Relaxed surfaces of Au5PdCu3Pt6Ru6 (Cm)

Miller indices refer to the conventional cell with roughly a = 4.8 Å, b = 8.3 Å, c = 15.8 Å, beta = 95.8°. A slab's termination, or an adsorbate's site, needn't be the most stable one. Unless it was free, the lattice is the bulk crystal's, which may come from another functional.

A (001) slab (5 Au, 3 Cu, 1 Pd, 6 Pt and 6 Ru atoms), relaxed in r2SCAN with the first 12 atoms held:
21
Lattice="4.7873 0 0 2.3933 4.1461 0 0 0 27.6305" pbc="T T F"
Au 0.799 1.38 5.989
Pd 3.192 2.762 6.032
Au 5.586 4.144 5.989
Cu 3.98 1.399 8.123
Cu 1.615 2.764 8.123
Cu 3.98 4.129 8.123
Pt 4.786 0.002 10.22
Pt 2.392 1.38 10.221
Pt 4.789 2.765 10.221
Ru 3.19 0.002 12.478
Ru 5.584 1.385 12.478
Ru 3.19 2.766 12.481
Ru 4.786 0.003 14.465
Ru 2.392 1.383 14.465
Ru 4.787 2.766 14.465
Pt 3.19 0.003 16.7
Pt 5.583 1.385 16.7
Pt 3.19 2.767 16.699
Au 1.595 0.001 19.215
Au 3.989 1.383 19.212
Au 6.382 2.765 19.215

A (001) slab with H added as an adsorbate (15 Au, 9 Cu, 1 H, 3 Pd, 18 Pt and 18 Ru atoms), relaxed in r2SCAN with the first 27 atoms held:
64
Lattice="7.1806 4.1461 0 -0.0007 8.2922 0 0 0 27.6305" pbc="T T F"
Au 1.597 2.761 5.908
Au 3.991 4.144 5.908
Au 1.597 5.525 5.913
Au 6.385 5.525 5.913
Au 3.99 6.907 5.908
Au 1.597 8.29 5.908
Au 6.384 8.29 5.908
Au 3.991 9.671 5.913
Au 6.383 11.053 5.908
Pt 0.797 1.384 8.428
Pt 3.19 2.766 8.428
Pt 0.796 4.148 8.428
Pt 5.584 4.148 8.428
Pt 3.19 5.53 8.428
Pt 0.796 6.912 8.428
Pt 5.583 6.912 8.428
Pt 3.19 8.294 8.428
Pt 5.583 9.676 8.428
Ru 2.392 1.386 10.664
Ru 4.785 2.767 10.664
Ru 2.391 4.149 10.667
Ru 7.179 4.149 10.667
Ru 4.785 5.532 10.664
Ru 2.391 6.913 10.664
Ru 7.178 6.913 10.664
Ru 4.785 8.295 10.667
Ru 7.178 9.678 10.664
Ru 0.796 1.387 12.647
Ru 3.191 2.766 12.646
Ru 0.795 4.146 12.647
Ru 3.192 5.528 12.646
Ru 0.793 6.912 12.644
Ru 5.588 6.912 12.644
Ru 3.191 8.298 12.646
Ru 5.582 4.149 12.65
Ru 5.583 9.677 12.65
Pt 2.391 1.383 14.891
Pt 0.001 2.768 14.903
Pt 4.789 2.768 14.893
Pt 2.391 4.152 14.891
Pt 7.179 4.151 14.894
Pt 4.785 5.53 14.895
Pt 2.392 6.914 14.906
Pt 4.785 8.297 14.894
Pt 7.178 9.676 14.894
Cu 1.615 2.768 16.997
Cu 3.983 4.131 16.984
Cu 1.574 5.523 16.995
Cu 6.376 5.556 17.005
Cu 4.022 6.913 16.991
Cu 1.573 8.304 16.996
Cu 6.375 8.272 17.004
Cu 3.983 9.696 16.984
Cu 6.402 11.06 16.988
Pd 3.201 2.767 19.064
Au 5.586 4.144 19.116
Au 3.195 5.535 19.1
Pd 0.81 6.913 19.061
Au 3.196 8.292 19.1
Au 5.585 9.683 19.116
Au 0.816 1.353 19.181
Au 0.816 4.183 19.18
Pd 5.576 6.914 19.15
H 7.096 6.914 20.032

A (001) slab with H added as an adsorbate (15 Au, 9 Cu, 1 H, 3 Pd, 18 Pt and 18 Ru atoms), relaxed in r2SCAN with the first 27 atoms held:
64
Lattice="7.1806 4.1461 0 -0.0007 8.2922 0 0 0 27.6305" pbc="T T F"
Au 1.597 2.761 5.908
Au 3.991 4.144 5.908
Au 1.597 5.525 5.913
Au 6.385 5.525 5.913
Au 3.99 6.907 5.908
Au 1.597 8.29 5.908
Au 6.384 8.29 5.908
Au 3.991 9.671 5.913
Au 6.383 11.053 5.908
Pt 0.797 1.384 8.428
Pt 3.19 2.766 8.428
Pt 0.796 4.148 8.428
Pt 5.584 4.148 8.428
Pt 3.19 5.53 8.428
Pt 0.796 6.912 8.428
Pt 5.583 6.912 8.428
Pt 3.19 8.294 8.428
Pt 5.583 9.676 8.428
Ru 2.392 1.386 10.664
Ru 4.785 2.767 10.664
Ru 2.391 4.149 10.667
Ru 7.179 4.149 10.667
Ru 4.785 5.532 10.664
Ru 2.391 6.913 10.664
Ru 7.178 6.913 10.664
Ru 4.785 8.295 10.667
Ru 7.178 9.678 10.664
Ru 3.189 2.768 12.646
Ru 0.795 4.151 12.648
Ru 3.188 5.533 12.648
Ru 0.796 6.912 12.645
Ru 5.583 6.913 12.647
Ru 3.188 8.296 12.648
Ru 5.582 9.679 12.648
Ru 0.795 1.387 12.651
Ru 5.582 4.151 12.651
Pt 2.388 1.385 14.903
Pt 0.001 2.769 14.895
Pt 4.787 2.77 14.903
Pt 2.388 4.154 14.9
Pt 7.178 4.151 14.897
Pt 4.782 5.529 14.895
Pt 2.394 6.914 14.901
Pt 4.783 8.299 14.903
Pt 7.176 9.675 14.901
Cu 1.603 2.791 17
Cu 3.962 4.153 17
Cu 1.583 5.55 17.017
Cu 6.374 5.544 16.984
Cu 4 6.892 16.998
Cu 1.579 8.261 16.998
Cu 6.393 8.273 16.998
Cu 3.978 9.692 16.992
Cu 6.417 11.055 16.998
Au 0.799 1.378 19.102
Pd 3.198 2.752 19.073
Au 5.587 4.143 19.102
Pd 5.59 6.901 19.062
Au 3.197 8.295 19.117
Au 5.579 9.671 19.117
Au 0.783 4.118 19.195
Au 3.222 5.526 19.195
Pd 0.795 6.914 19.16
H 1.541 5.623 20.082

A (001) slab with H added as an adsorbate (15 Au, 9 Cu, 1 H, 3 Pd, 18 Pt and 18 Ru atoms), relaxed in r2SCAN with the first 36 atoms held:
64
Lattice="7.1806 4.1461 0 -0.0007 8.2922 0 0 0 27.6305" pbc="T T F"
Au 0.799 1.38 5.989
Pd 3.192 2.762 6.032
Au 0.798 4.144 5.989
Au 5.586 4.144 5.989
Au 3.192 5.526 5.989
Pd 0.798 6.908 6.032
Pd 5.586 6.908 6.032
Au 3.192 8.291 5.989
Au 5.585 9.673 5.989
Cu 1.615 2.764 8.123
Cu 3.98 4.129 8.123
Cu 1.586 5.545 8.123
Cu 6.373 5.545 8.123
Cu 4.008 6.91 8.123
Cu 1.586 8.275 8.123
Cu 6.373 8.275 8.123
Cu 3.979 9.691 8.123
Cu 6.402 11.056 8.123
Pt 2.392 1.38 10.221
Pt 0.002 2.765 10.221
Pt 4.789 2.765 10.221
Pt 2.392 4.149 10.22
Pt 7.179 4.149 10.22
Pt 4.785 5.527 10.221
Pt 2.395 6.911 10.221
Pt 4.785 8.295 10.22
Pt 7.179 9.673 10.221
Ru 0.797 1.385 12.478
Ru 3.19 2.766 12.481
Ru 0.796 4.148 12.478
Ru 5.583 4.148 12.478
Ru 3.19 5.531 12.478
Ru 0.796 6.912 12.481
Ru 5.584 6.912 12.481
Ru 3.189 8.294 12.478
Ru 5.583 9.677 12.478
Ru 2.398 1.387 14.462
Ru 4.786 2.766 14.473
Ru 2.398 4.146 14.462
Ru 7.173 4.145 14.462
Ru 4.785 5.523 14.462
Ru 2.392 6.912 14.457
Ru 7.18 6.912 14.464
Ru 4.785 8.302 14.462
Ru 7.173 9.68 14.462
Pt 0.794 1.39 16.691
Pt 3.178 2.767 16.717
Pt 0.793 4.143 16.691
Pt 5.59 4.159 16.716
Pt 3.192 5.528 16.688
Pt 0.793 6.913 16.688
Pt 5.59 6.913 16.692
Pt 3.191 8.297 16.688
Pt 5.589 9.666 16.715
Au 3.99 4.147 19.194
Au 1.598 5.534 19.17
Au 3.983 6.912 19.171
Au 1.598 8.29 19.169
Au 3.99 9.677 19.194
Au 6.38 11.058 19.193
Au 1.626 2.766 19.28
Au 6.368 5.504 19.282
Au 6.367 8.32 19.282
H 0.004 2.765 20.203

A (001) slab with H added as an adsorbate (15 Au, 9 Cu, 1 H, 3 Pd, 18 Pt and 18 Ru atoms), relaxed in r2SCAN with the first 36 atoms held:
64
Lattice="7.1806 4.1461 0 -0.0007 8.2922 0 0 0 27.6305" pbc="T T F"
Au 0.799 1.38 5.989
Pd 3.192 2.762 6.032
Au 0.798 4.144 5.989
Au 5.586 4.144 5.989
Au 3.192 5.526 5.989
Pd 0.798 6.908 6.032
Pd 5.586 6.908 6.032
Au 3.192 8.291 5.989
Au 5.585 9.673 5.989
Cu 1.615 2.764 8.123
Cu 3.98 4.129 8.123
Cu 1.586 5.545 8.123
Cu 6.373 5.545 8.123
Cu 4.008 6.91 8.123
Cu 1.586 8.275 8.123
Cu 6.373 8.275 8.123
Cu 3.979 9.691 8.123
Cu 6.402 11.056 8.123
Pt 2.392 1.38 10.221
Pt 0.002 2.765 10.221
Pt 4.789 2.765 10.221
Pt 2.392 4.149 10.22
Pt 7.179 4.149 10.22
Pt 4.785 5.527 10.221
Pt 2.395 6.911 10.221
Pt 4.785 8.295 10.22
Pt 7.179 9.673 10.221
Ru 0.797 1.385 12.478
Ru 3.19 2.766 12.481
Ru 0.796 4.148 12.478
Ru 5.583 4.148 12.478
Ru 3.19 5.531 12.478
Ru 0.796 6.912 12.481
Ru 5.584 6.912 12.481
Ru 3.189 8.294 12.478
Ru 5.583 9.677 12.478
Ru 0 0.004 14.464
Ru 2.393 1.383 14.461
Ru 4.785 2.766 14.464
Ru 2.393 4.149 14.461
Ru 0 5.529 14.464
Ru 4.779 5.542 14.465
Ru 2.405 6.912 14.465
Ru 7.179 6.912 14.461
Ru 4.779 8.282 14.465
Pt 0.796 1.382 16.693
Pt 3.194 2.766 16.693
Pt 5.589 4.14 16.702
Pt 0.796 4.151 16.693
Pt 3.189 5.528 16.694
Pt 0.787 6.912 16.705
Pt 5.586 6.912 16.695
Pt 3.188 8.297 16.694
Pt 5.588 9.684 16.702
Au 1.595 2.765 19.199
Au 3.98 4.153 19.19
Au 1.604 5.524 19.192
Au 6.383 5.539 19.19
Au 3.988 6.912 19.2
Au 1.604 8.299 19.192
Au 6.382 8.284 19.189
Au 3.98 9.67 19.189
Au 6.381 11.058 19.228
H 6.373 11.058 20.81

A (001) slab with O2H added as an adsorbate (15 Au, 9 Cu, 1 H, 2 O, 3 Pd, 18 Pt and 18 Ru atoms), relaxed in r2SCAN with the first 27 atoms held:
66
Lattice="7.1806 4.1461 0 -0.0007 8.2922 0 0 0 27.6305" pbc="T T F"
Au 1.597 2.761 5.908
Au 3.991 4.144 5.908
Au 1.597 5.525 5.913
Au 6.385 5.525 5.913
Au 3.99 6.907 5.908
Au 1.597 8.29 5.908
Au 6.384 8.29 5.908
Au 3.991 9.671 5.913
Au 6.383 11.053 5.908
Pt 0.797 1.384 8.428
Pt 3.19 2.766 8.428
Pt 0.796 4.148 8.428
Pt 5.584 4.148 8.428
Pt 3.19 5.53 8.428
Pt 0.796 6.912 8.428
Pt 5.583 6.912 8.428
Pt 3.19 8.294 8.428
Pt 5.583 9.676 8.428
Ru 2.392 1.386 10.664
Ru 4.785 2.767 10.664
Ru 2.391 4.149 10.667
Ru 7.179 4.149 10.667
Ru 4.785 5.532 10.664
Ru 2.391 6.913 10.664
Ru 7.178 6.913 10.664
Ru 4.785 8.295 10.667
Ru 7.178 9.678 10.664
Ru 3.19 2.767 12.645
Ru 0.795 6.912 12.648
Ru 5.584 6.913 12.642
Ru 0.797 1.388 12.65
Ru 0.794 4.149 12.651
Ru 5.58 4.15 12.651
Ru 3.19 5.531 12.65
Ru 3.189 8.297 12.65
Ru 5.582 9.678 12.652
Pt 2.39 1.382 14.897
Pt 0.006 2.768 14.905
Pt 4.789 2.768 14.899
Pt 2.39 4.153 14.894
Pt 7.177 4.153 14.898
Pt 4.782 5.526 14.904
Pt 2.395 6.914 14.896
Pt 4.779 8.301 14.902
Pt 7.178 9.673 14.9
Cu 1.665 2.76 17.008
Cu 3.952 4.097 17.007
Cu 1.594 5.555 16.99
Cu 6.376 5.555 16.994
Cu 4.007 6.909 16.997
Cu 1.583 8.282 16.993
Cu 6.356 8.276 16.989
Cu 3.955 9.73 17.007
Cu 6.405 11.057 16.989
Au 0.795 1.386 19.124
Au 0.787 4.155 19.093
Au 5.593 4.155 19.102
Au 3.192 5.54 19.12
Pd 0.797 6.916 19.081
Pd 5.584 6.915 19.086
Au 3.191 8.293 19.119
Au 5.584 9.677 19.113
Pd 3.188 2.77 19.21
O 3.273 2.806 21.249
O 3.166 4.132 21.739
H 2.233 4.176 22.005

A (001) slab with O2H added as an adsorbate (15 Au, 9 Cu, 1 H, 2 O, 3 Pd, 18 Pt and 18 Ru atoms), relaxed in r2SCAN with the first 27 atoms held:
66
Lattice="7.1806 4.1461 0 -0.0007 8.2922 0 0 0 27.6305" pbc="T T F"
Au 1.597 2.761 5.908
Au 3.991 4.144 5.908
Au 1.597 5.525 5.913
Au 6.385 5.525 5.913
Au 3.99 6.907 5.908
Au 1.597 8.29 5.908
Au 6.384 8.29 5.908
Au 3.991 9.671 5.913
Au 6.383 11.053 5.908
Pt 0.797 1.384 8.428
Pt 3.19 2.766 8.428
Pt 0.796 4.148 8.428
Pt 5.584 4.148 8.428
Pt 3.19 5.53 8.428
Pt 0.796 6.912 8.428
Pt 5.583 6.912 8.428
Pt 3.19 8.294 8.428
Pt 5.583 9.676 8.428
Ru 2.392 1.386 10.664
Ru 4.785 2.767 10.664
Ru 2.391 4.149 10.667
Ru 7.179 4.149 10.667
Ru 4.785 5.532 10.664
Ru 2.391 6.913 10.664
Ru 7.178 6.913 10.664
Ru 4.785 8.295 10.667
Ru 7.178 9.678 10.664
Ru 3.19 2.769 12.646
Ru 0.797 4.153 12.648
Ru 3.188 5.532 12.648
Ru 0.796 6.912 12.645
Ru 5.581 6.916 12.647
Ru 0.798 1.384 12.65
Ru 5.582 4.148 12.65
Ru 3.189 8.297 12.652
Ru 5.582 9.679 12.652
Pt 2.389 1.381 14.905
Pt 0.002 2.769 14.893
Pt 4.793 2.775 14.917
Pt 2.39 4.153 14.899
Pt 7.176 4.153 14.89
Pt 4.784 5.529 14.891
Pt 2.394 6.914 14.899
Pt 4.782 8.299 14.902
Pt 7.177 9.676 14.898
Cu 1.612 2.768 16.993
Cu 3.952 4.175 17.011
Cu 6.374 5.542 16.986
Cu 1.58 5.563 17.013
Cu 4.003 6.881 16.991
Cu 1.544 8.245 17.001
Cu 6.372 8.276 16.987
Cu 3.982 9.706 16.985
Cu 6.464 11.064 17.015
Au 0.796 1.368 19.122
Pd 3.192 2.75 19.081
Au 0.783 4.111 19.101
Au 5.583 4.136 19.11
Pd 5.582 6.898 19.073
Au 3.198 8.298 19.075
Au 5.578 9.667 19.112
Au 3.199 5.512 19.167
Pd 0.792 6.896 19.191
O 1.761 6.323 21.038
O 1.057 5.2 21.63
H 1.776 4.771 22.116

A (001) slab with O2H added as an adsorbate (15 Au, 9 Cu, 1 H, 2 O, 3 Pd, 18 Pt and 18 Ru atoms), relaxed in r2SCAN with the first 27 atoms held:
66
Lattice="7.1806 4.1461 0 -0.0007 8.2922 0 0 0 27.6305" pbc="T T F"
Au 1.597 2.761 5.908
Au 3.991 4.144 5.908
Au 1.597 5.525 5.913
Au 6.385 5.525 5.913
Au 3.99 6.907 5.908
Au 1.597 8.29 5.908
Au 6.384 8.29 5.908
Au 3.991 9.671 5.913
Au 6.383 11.053 5.908
Pt 0.797 1.384 8.428
Pt 3.19 2.766 8.428
Pt 0.796 4.148 8.428
Pt 5.584 4.148 8.428
Pt 3.19 5.53 8.428
Pt 0.796 6.912 8.428
Pt 5.583 6.912 8.428
Pt 3.19 8.294 8.428
Pt 5.583 9.676 8.428
Ru 2.392 1.386 10.664
Ru 4.785 2.767 10.664
Ru 2.391 4.149 10.667
Ru 7.179 4.149 10.667
Ru 4.785 5.532 10.664
Ru 2.391 6.913 10.664
Ru 7.178 6.913 10.664
Ru 4.785 8.295 10.667
Ru 7.178 9.678 10.664
Ru 3.192 2.765 12.645
Ru 0.794 6.918 12.646
Ru 5.581 6.911 12.648
Ru 3.189 8.296 12.648
Ru 0.793 1.385 12.652
Ru 0.794 4.146 12.65
Ru 5.582 4.151 12.651
Ru 3.193 5.533 12.651
Ru 5.577 9.68 12.65
Pt 0.001 0.01 14.911
Pt 2.388 1.383 14.888
Pt 0.003 2.766 14.903
Pt 4.788 2.766 14.903
Pt 2.389 4.153 14.891
Pt 4.772 5.532 14.918
Pt 2.393 6.912 14.888
Pt 4.782 8.299 14.897
Pt 7.175 9.675 14.896
Cu 1.658 2.774 16.994
Cu 3.954 4.09 17.009
Cu 1.589 5.548 16.988
Cu 6.343 5.553 16.988
Cu 3.965 6.977 17.019
Cu 1.655 8.263 17.003
Cu 6.371 8.267 16.986
Cu 3.945 9.682 17.004
Cu 6.406 11.066 16.99
Au 0.781 1.38 19.069
Pd 3.194 2.771 19.148
Au 0.802 4.144 19.117
Au 5.585 4.145 19.122
Au 3.194 5.525 19.119
Pd 0.796 6.905 19.077
Pd 5.59 6.905 19.081
Au 5.604 9.673 19.086
Au 3.192 8.288 19.205
O 3.283 8.86 21.305
O 3.237 2.006 21.403
H 2.362 2.147 21.796
